Relaxed structures from a DFT study of the reaction Sn* + 2 AlCl3(g) → [2 Al in Sn's place, with 2 Cl adsorbed]* + SnCl4(g) at a top Sn atom (originally bonded to 5 O) on bare rutile SnO2(110)

They can include metastable forms and reference structures, such as a clean host or a free molecule. Learned potentials proposed many of the starting structures, and made any amorphous part.

A slab (Al2Cl2O96Sn47), relaxed in r2SCAN+rVV10 with the first 72 atoms held:
147
Lattice="11.7086 0 0 4.0184 10.9974 0 0 0 32.5" pbc="T T F"
O 7.163 0.916 6
O 9.784 2.749 6
O 12.405 4.582 6
O 3.318 6.415 6
O 5.939 8.248 6
O 8.56 10.081 6
Sn 5.852 0 7.164
Sn 8.473 1.833 7.164
Sn 11.095 3.666 7.164
Sn 13.716 5.498 7.164
Sn 4.628 7.331 7.164
Sn 7.25 9.164 7.164
O 9.682 0.104 7.285
O 4.644 1.728 7.286
O 12.303 1.937 7.285
O 7.265 3.561 7.286
O 3.216 3.77 7.285
O 9.886 5.394 7.286
O 5.837 5.603 7.285
O 12.507 7.226 7.286
O 8.458 7.436 7.285
O 3.42 9.059 7.286
O 11.079 9.269 7.285
O 6.041 10.892 7.286
Sn 11.706 0 7.57
Sn 2.619 1.833 7.57
Sn 5.24 3.666 7.57
Sn 7.861 5.498 7.57
Sn 10.482 7.331 7.57
Sn 13.104 9.164 7.57
O 7.163 0.916 8.616
O 9.784 2.749 8.616
O 12.405 4.582 8.616
O 3.318 6.415 8.616
O 5.939 8.248 8.616
O 8.56 10.08 8.616
O 11.706 0 9.556
O 2.619 1.833 9.556
O 5.24 3.666 9.556
O 7.861 5.499 9.556
O 10.482 7.332 9.556
O 13.103 9.165 9.556
Sn 7.163 0.916 10.634
Sn 9.784 2.749 10.634
Sn 12.405 4.582 10.634
Sn 3.317 6.415 10.634
Sn 5.939 8.248 10.634
Sn 8.56 10.081 10.634
O 9.226 0.756 10.745
O 5.099 1.077 10.744
O 11.847 2.589 10.745
O 7.72 2.91 10.744
O 2.76 4.421 10.745
O 10.341 4.743 10.744
O 5.381 6.254 10.745
O 12.962 6.576 10.744
O 8.002 8.087 10.745
O 3.875 8.409 10.744
O 10.623 9.92 10.745
O 6.496 10.242 10.744
Sn 1.308 0.916 10.898
Sn 3.929 2.749 10.898
Sn 6.551 4.582 10.898
Sn 9.172 6.415 10.898
Sn 11.793 8.248 10.898
Sn 14.414 10.081 10.898
O 11.706 0 12.166
O 2.619 1.833 12.166
O 5.24 3.666 12.166
O 7.861 5.498 12.166
O 10.482 7.331 12.166
O 13.104 9.164 12.166
O 7.184 0.924 12.732
O 9.815 2.738 12.75
O 12.402 4.546 12.727
O 3.31 6.401 12.721
O 5.93 8.263 12.723
O 8.549 10.094 12.724
Sn 5.867 0.001 13.989
Sn 8.488 1.849 14.032
Sn 13.696 5.491 14.001
Sn 4.622 7.317 13.985
Sn 7.252 9.161 13.999
O 9.639 0.152 14.149
O 4.697 1.673 14.109
O 7.301 3.511 14.142
Sn 11.1 3.665 14.076
O 3.187 3.819 14.15
O 9.92 5.344 14.146
O 5.798 5.655 14.144
O 12.539 7.178 14.124
O 8.413 7.494 14.13
O 3.452 8.993 14.114
O 11.041 9.328 14.133
Sn 2.648 1.839 14.2
O 12.288 1.965 14.222
Sn 13.097 9.156 14.249
O 6.075 10.842 14.193
Sn 15.707 10.977 14.195
Sn 5.249 3.666 14.261
Sn 7.865 5.498 14.256
Sn 10.48 7.33 14.25
O 12.419 4.619 15.342
O 3.315 6.417 15.331
O 5.928 8.238 15.328
O 8.569 10.085 15.335
O 7.146 0.931 15.356
O 9.762 2.753 15.396
O 2.798 1.782 16.236
O 15.669 10.877 16.222
O 5.244 3.633 16.291
O 7.844 5.508 16.273
O 10.436 7.393 16.259
O 13.111 9.137 16.27
Al 12.406 4.573 17.132
O 11.948 2.699 17.226
Sn 1.305 0.927 17.276
Sn 7.171 0.942 17.346
Sn 3.231 6.357 17.319
Sn 5.926 8.208 17.311
Sn 8.578 10.052 17.323
Sn 9.903 2.793 17.449
O 2.582 4.4 17.533
O 10.555 4.729 17.503
O 12.926 6.409 17.509
O 6.509 10.202 17.507
O 9.234 0.803 17.595
O 5.283 6.274 17.595
O 7.939 8.131 17.644
O 3.904 8.358 17.648
O 10.613 9.998 17.596
O 5.077 1.021 17.717
Sn 3.866 2.792 17.743
O 7.791 2.848 17.655
Sn 6.544 4.558 17.724
Sn 9.227 6.352 17.707
Sn 11.812 8.184 17.706
Sn 14.382 10.063 17.709
O 0.111 0.165 18.808
O 2.247 1.803 18.9
O 5.169 3.682 18.912
O 7.887 5.453 18.871
O 10.44 7.39 18.883
O 13.129 9.12 18.894
Al 0.816 1.363 19.947
Cl 10.71 2.738 20.007
Cl 1.297 0.848 21.902

A slab (Al2Cl2O96Sn47), relaxed in r2SCAN+rVV10 with the first 72 atoms held:
147
Lattice="11.7086 0 0 4.0184 10.9974 0 0 0 32.5" pbc="T T F"
O 7.163 0.916 6
O 9.784 2.749 6
O 12.405 4.582 6
O 3.318 6.415 6
O 5.939 8.248 6
O 8.56 10.081 6
Sn 5.852 0 7.164
Sn 8.473 1.833 7.164
Sn 11.095 3.666 7.164
Sn 13.716 5.498 7.164
Sn 4.628 7.331 7.164
Sn 7.25 9.164 7.164
O 9.682 0.104 7.285
O 4.644 1.728 7.286
O 12.303 1.937 7.285
O 7.265 3.561 7.286
O 3.216 3.77 7.285
O 9.886 5.394 7.286
O 5.837 5.603 7.285
O 12.507 7.226 7.286
O 8.458 7.436 7.285
O 3.42 9.059 7.286
O 11.079 9.269 7.285
O 6.041 10.892 7.286
Sn 11.706 0 7.57
Sn 2.619 1.833 7.57
Sn 5.24 3.666 7.57
Sn 7.861 5.498 7.57
Sn 10.482 7.331 7.57
Sn 13.104 9.164 7.57
O 7.163 0.916 8.616
O 9.784 2.749 8.616
O 12.405 4.582 8.616
O 3.318 6.415 8.616
O 5.939 8.248 8.616
O 8.56 10.08 8.616
O 11.706 0 9.556
O 2.619 1.833 9.556
O 5.24 3.666 9.556
O 7.861 5.499 9.556
O 10.482 7.332 9.556
O 13.103 9.165 9.556
Sn 7.163 0.916 10.634
Sn 9.784 2.749 10.634
Sn 12.405 4.582 10.634
Sn 3.317 6.415 10.634
Sn 5.939 8.248 10.634
Sn 8.56 10.081 10.634
O 9.226 0.756 10.745
O 5.099 1.077 10.744
O 11.847 2.589 10.745
O 7.72 2.91 10.744
O 2.76 4.421 10.745
O 10.341 4.743 10.744
O 5.381 6.254 10.745
O 12.962 6.576 10.744
O 8.002 8.087 10.745
O 3.875 8.409 10.744
O 10.623 9.92 10.745
O 6.496 10.242 10.744
Sn 1.308 0.916 10.898
Sn 3.929 2.749 10.898
Sn 6.551 4.582 10.898
Sn 9.172 6.415 10.898
Sn 11.793 8.248 10.898
Sn 14.414 10.081 10.898
O 11.706 0 12.166
O 2.619 1.833 12.166
O 5.24 3.666 12.166
O 7.861 5.498 12.166
O 10.482 7.331 12.166
O 13.104 9.164 12.166
O 7.174 0.916 12.716
O 9.794 2.779 12.732
O 12.392 4.596 12.729
O 3.317 6.408 12.737
O 5.95 8.225 12.738
O 8.557 10.047 12.723
Sn 5.851 0.005 13.97
Sn 8.487 1.833 13.988
Sn 11.117 3.677 14.038
Sn 13.709 5.486 14.025
Sn 4.621 7.332 14.026
Sn 7.235 9.15 14.037
O 9.645 0.158 14.143
O 4.687 1.673 14.113
O 12.27 1.989 14.146
O 7.3 3.496 14.116
O 3.18 3.816 14.147
O 5.792 5.649 14.148
O 12.549 7.179 14.125
O 3.453 9.008 14.14
O 11.048 9.334 14.134
O 6.078 10.83 14.132
Sn 5.234 3.656 14.249
O 9.916 5.358 14.216
Sn 7.842 5.481 14.196
Sn 10.504 7.349 14.198
O 8.429 7.473 14.198
Sn 2.622 1.824 14.25
Sn 13.112 9.166 14.259
Sn 4.021 10.996 14.256
O 7.17 0.922 15.335
O 9.781 2.744 15.336
O 8.574 10.115 15.306
O 12.414 4.59 15.378
O 3.296 6.421 15.355
O 5.902 8.244 15.383
O 7.804 5.384 16.224
O 10.579 7.4 16.231
O 11.694 0.003 16.273
O 2.656 1.782 16.259
O 5.254 3.632 16.271
O 13.106 9.143 16.289
Al 12.416 4.57 17.182
O 8.024 8.082 17.244
Sn 7.184 0.932 17.324
Sn 9.89 2.763 17.319
Sn 9.234 6.336 17.283
Sn 3.223 6.364 17.345
Sn 8.56 10.079 17.286
O 10.496 4.732 17.445
Sn 5.959 8.206 17.43
O 2.597 4.443 17.52
O 9.203 0.816 17.603
O 5.168 1.027 17.595
O 11.902 2.753 17.552
O 5.328 6.251 17.592
O 12.859 6.411 17.613
O 10.592 9.941 17.631
O 6.551 10.171 17.57
Sn 1.302 0.945 17.709
Sn 3.887 2.776 17.708
O 7.826 2.901 17.659
Sn 6.528 4.557 17.71
Sn 11.797 8.205 17.741
O 3.887 8.291 17.651
Sn 14.416 10.049 17.724
O 8.01 5.621 18.813
O 11.694 0.011 18.871
O 2.66 1.778 18.886
O 5.236 3.669 18.894
O 10.097 7.327 18.885
O 13.079 9.121 18.914
Al 8.691 6.839 19.944
Cl 6.89 8.214 20.02
Cl 9.213 6.331 21.889

A slab (Al2Cl2O96Sn47), relaxed in r2SCAN+rVV10 with the first 72 atoms held:
147
Lattice="11.7086 0 0 4.0184 10.9974 0 0 0 32.5" pbc="T T F"
O 7.163 0.916 6
O 9.784 2.749 6
O 12.405 4.582 6
O 3.318 6.415 6
O 5.939 8.248 6
O 8.56 10.081 6
Sn 5.852 0 7.164
Sn 8.473 1.833 7.164
Sn 11.095 3.666 7.164
Sn 13.716 5.498 7.164
Sn 4.628 7.331 7.164
Sn 7.25 9.164 7.164
O 9.682 0.104 7.285
O 4.644 1.728 7.286
O 12.303 1.937 7.285
O 7.265 3.561 7.286
O 3.216 3.77 7.285
O 9.886 5.394 7.286
O 5.837 5.603 7.285
O 12.507 7.226 7.286
O 8.458 7.436 7.285
O 3.42 9.059 7.286
O 11.079 9.269 7.285
O 6.041 10.892 7.286
Sn 11.706 0 7.57
Sn 2.619 1.833 7.57
Sn 5.24 3.666 7.57
Sn 7.861 5.498 7.57
Sn 10.482 7.331 7.57
Sn 13.104 9.164 7.57
O 7.163 0.916 8.616
O 9.784 2.749 8.616
O 12.405 4.582 8.616
O 3.318 6.415 8.616
O 5.939 8.248 8.616
O 8.56 10.08 8.616
O 11.706 0 9.556
O 2.619 1.833 9.556
O 5.24 3.666 9.556
O 7.861 5.499 9.556
O 10.482 7.332 9.556
O 13.103 9.165 9.556
Sn 7.163 0.916 10.634
Sn 9.784 2.749 10.634
Sn 12.405 4.582 10.634
Sn 3.317 6.415 10.634
Sn 5.939 8.248 10.634
Sn 8.56 10.081 10.634
O 9.226 0.756 10.745
O 5.099 1.077 10.744
O 11.847 2.589 10.745
O 7.72 2.91 10.744
O 2.76 4.421 10.745
O 10.341 4.743 10.744
O 5.381 6.254 10.745
O 12.962 6.576 10.744
O 8.002 8.087 10.745
O 3.875 8.409 10.744
O 10.623 9.92 10.745
O 6.496 10.242 10.744
Sn 1.308 0.916 10.898
Sn 3.929 2.749 10.898
Sn 6.551 4.582 10.898
Sn 9.172 6.415 10.898
Sn 11.793 8.248 10.898
Sn 14.414 10.081 10.898
O 11.706 0 12.166
O 2.619 1.833 12.166
O 5.24 3.666 12.166
O 7.861 5.498 12.166
O 10.482 7.331 12.166
O 13.104 9.164 12.166
O 7.148 0.916 12.721
O 9.814 2.751 12.726
O 12.408 4.565 12.724
O 3.311 6.421 12.727
O 5.933 8.275 12.745
O 8.532 10.093 12.748
Sn 8.474 1.841 13.966
Sn 11.108 3.685 14.033
Sn 13.7 5.495 14.009
Sn 4.627 7.332 14.015
Sn 9.863 10.992 14.022
O 9.641 0.162 14.105
O 4.692 1.679 14.143
O 7.3 3.506 14.136
O 3.18 3.821 14.112
O 9.922 5.346 14.145
O 5.8 5.661 14.135
O 12.542 7.181 14.145
O 8.415 7.489 14.141
Sn 7.248 9.159 14.064
O 11.037 9.33 14.124
Sn 2.642 1.84 14.19
O 12.275 1.982 14.216
O 3.448 9.006 14.153
O 6.066 10.848 14.205
Sn 15.706 10.985 14.192
Sn 5.241 3.678 14.252
Sn 7.86 5.5 14.254
Sn 10.478 7.338 14.255
Sn 13.091 9.169 14.252
O 7.207 0.914 15.327
O 9.775 2.749 15.329
O 3.315 6.377 15.326
O 12.409 4.592 15.371
O 5.92 8.235 15.387
O 8.57 10.085 15.395
O 11.596 0.019 16.221
O 2.681 1.879 16.21
O 5.212 3.688 16.274
O 7.853 5.468 16.269
O 10.462 7.397 16.26
O 13.085 9.216 16.273
Al 12.373 4.644 17.17
Sn 7.226 0.921 17.31
Sn 1.157 1.154 17.285
Sn 9.783 2.901 17.307
Sn 3.223 6.313 17.31
Sn 5.902 8.172 17.416
Sn 8.63 10.051 17.428
O 5.165 1.061 17.48
O 11.832 2.827 17.495
O 10.487 4.785 17.524
O 12.917 6.417 17.519
O 7.943 8.123 17.521
O 3.84 8.316 17.455
O 6.493 10.22 17.541
O 7.759 2.864 17.607
O 2.559 4.366 17.582
O 5.249 6.24 17.622
O 10.674 10.007 17.619
O 9.304 0.88 17.678
Sn 3.912 2.739 17.704
Sn 6.517 4.576 17.724
Sn 9.187 6.422 17.704
Sn 11.828 8.213 17.711
Sn 14.44 10.052 17.71
O 0.328 0.006 18.8
O 2.509 1.5 18.809
O 5.191 3.629 18.903
O 7.866 5.473 18.863
O 10.438 7.426 18.877
O 13.17 9.136 18.897
Al 6.141 10.736 19.282
Cl 5.674 8.595 19.983
Cl 8.306 10.391 19.984

A slab (Al2Cl2O96Sn47), relaxed in r2SCAN+rVV10 with the first 72 atoms held:
147
Lattice="11.7086 0 0 4.0184 10.9974 0 0 0 32.5" pbc="T T F"
O 7.163 0.916 6
O 9.784 2.749 6
O 12.405 4.582 6
O 3.318 6.415 6
O 5.939 8.248 6
O 8.56 10.081 6
Sn 5.852 0 7.164
Sn 8.473 1.833 7.164
Sn 11.095 3.666 7.164
Sn 13.716 5.498 7.164
Sn 4.628 7.331 7.164
Sn 7.25 9.164 7.164
O 9.682 0.104 7.285
O 4.644 1.728 7.286
O 12.303 1.937 7.285
O 7.265 3.561 7.286
O 3.216 3.77 7.285
O 9.886 5.394 7.286
O 5.837 5.603 7.285
O 12.507 7.226 7.286
O 8.458 7.436 7.285
O 3.42 9.059 7.286
O 11.079 9.269 7.285
O 6.041 10.892 7.286
Sn 11.706 0 7.57
Sn 2.619 1.833 7.57
Sn 5.24 3.666 7.57
Sn 7.861 5.498 7.57
Sn 10.482 7.331 7.57
Sn 13.104 9.164 7.57
O 7.163 0.916 8.616
O 9.784 2.749 8.616
O 12.405 4.582 8.616
O 3.318 6.415 8.616
O 5.939 8.248 8.616
O 8.56 10.08 8.616
O 11.706 0 9.556
O 2.619 1.833 9.556
O 5.24 3.666 9.556
O 7.861 5.499 9.556
O 10.482 7.332 9.556
O 13.103 9.165 9.556
Sn 7.163 0.916 10.634
Sn 9.784 2.749 10.634
Sn 12.405 4.582 10.634
Sn 3.317 6.415 10.634
Sn 5.939 8.248 10.634
Sn 8.56 10.081 10.634
O 9.226 0.756 10.745
O 5.099 1.077 10.744
O 11.847 2.589 10.745
O 7.72 2.91 10.744
O 2.76 4.421 10.745
O 10.341 4.743 10.744
O 5.381 6.254 10.745
O 12.962 6.576 10.744
O 8.002 8.087 10.745
O 3.875 8.409 10.744
O 10.623 9.92 10.745
O 6.496 10.242 10.744
Sn 1.308 0.916 10.898
Sn 3.929 2.749 10.898
Sn 6.551 4.582 10.898
Sn 9.172 6.415 10.898
Sn 11.793 8.248 10.898
Sn 14.414 10.081 10.898
O 11.706 0 12.166
O 2.619 1.833 12.166
O 5.24 3.666 12.166
O 7.861 5.498 12.166
O 10.482 7.331 12.166
O 13.104 9.164 12.166
O 7.183 0.898 12.74
O 9.797 2.724 12.727
O 12.413 4.577 12.721
O 3.297 6.422 12.73
O 5.923 8.259 12.723
O 8.575 10.085 12.733
Sn 5.859 0.01 14.035
Sn 8.472 1.827 14.032
Sn 11.109 3.682 14.004
Sn 13.701 5.479 14.029
Sn 4.624 7.322 13.993
Sn 7.258 9.161 13.99
O 4.684 1.675 14.134
O 7.302 3.505 14.139
O 3.18 3.816 14.15
O 9.921 5.348 14.124
O 5.798 5.658 14.138
O 12.536 7.165 14.121
O 8.414 7.491 14.133
O 11.036 9.322 14.141
O 6.088 10.834 14.111
Sn 0.025 0.009 14.2
O 9.663 0.139 14.213
O 12.276 1.988 14.154
Sn 10.473 7.327 14.25
O 3.453 9.014 14.205
Sn 13.085 9.145 14.195
Sn 2.631 1.829 14.261
Sn 5.244 3.664 14.256
Sn 7.862 5.493 14.25
O 9.791 2.794 15.3
O 3.318 6.407 15.332
O 5.939 8.246 15.33
O 7.143 0.927 15.386
O 12.402 4.583 15.378
O 8.538 10.087 15.36
O 13.046 9.053 16.221
O 4.167 10.989 16.246
O 2.661 1.749 16.283
O 5.229 3.673 16.273
O 7.855 5.508 16.267
O 10.453 7.355 16.263
O 9.286 0.801 17.233
Al 12.406 4.58 17.185
Sn 9.863 2.813 17.279
Sn 3.253 6.318 17.315
Sn 5.937 8.207 17.315
Sn 14.436 10.042 17.287
Sn 7.227 0.909 17.435
Sn 8.555 10.09 17.354
O 11.88 2.697 17.541
O 2.571 4.409 17.522
O 10.535 4.728 17.521
O 3.878 8.335 17.512
O 7.833 2.871 17.575
O 5.298 6.291 17.642
O 12.943 6.455 17.572
O 7.966 8.142 17.6
O 10.624 9.942 17.59
Sn 1.286 0.969 17.736
O 5.154 1.01 17.653
Sn 3.886 2.758 17.72
Sn 6.56 4.56 17.716
Sn 9.222 6.368 17.711
Sn 11.782 8.183 17.702
O 6.457 10.165 17.706
O 13.234 9.299 18.814
O 11.315 0.005 18.889
O 2.616 1.773 18.928
O 5.215 3.667 18.873
O 7.885 5.483 18.87
O 10.47 7.369 18.911
Cl 8.117 0.898 20.014
Al 13.927 10.504 19.952
Cl 14.447 9.983 21.894
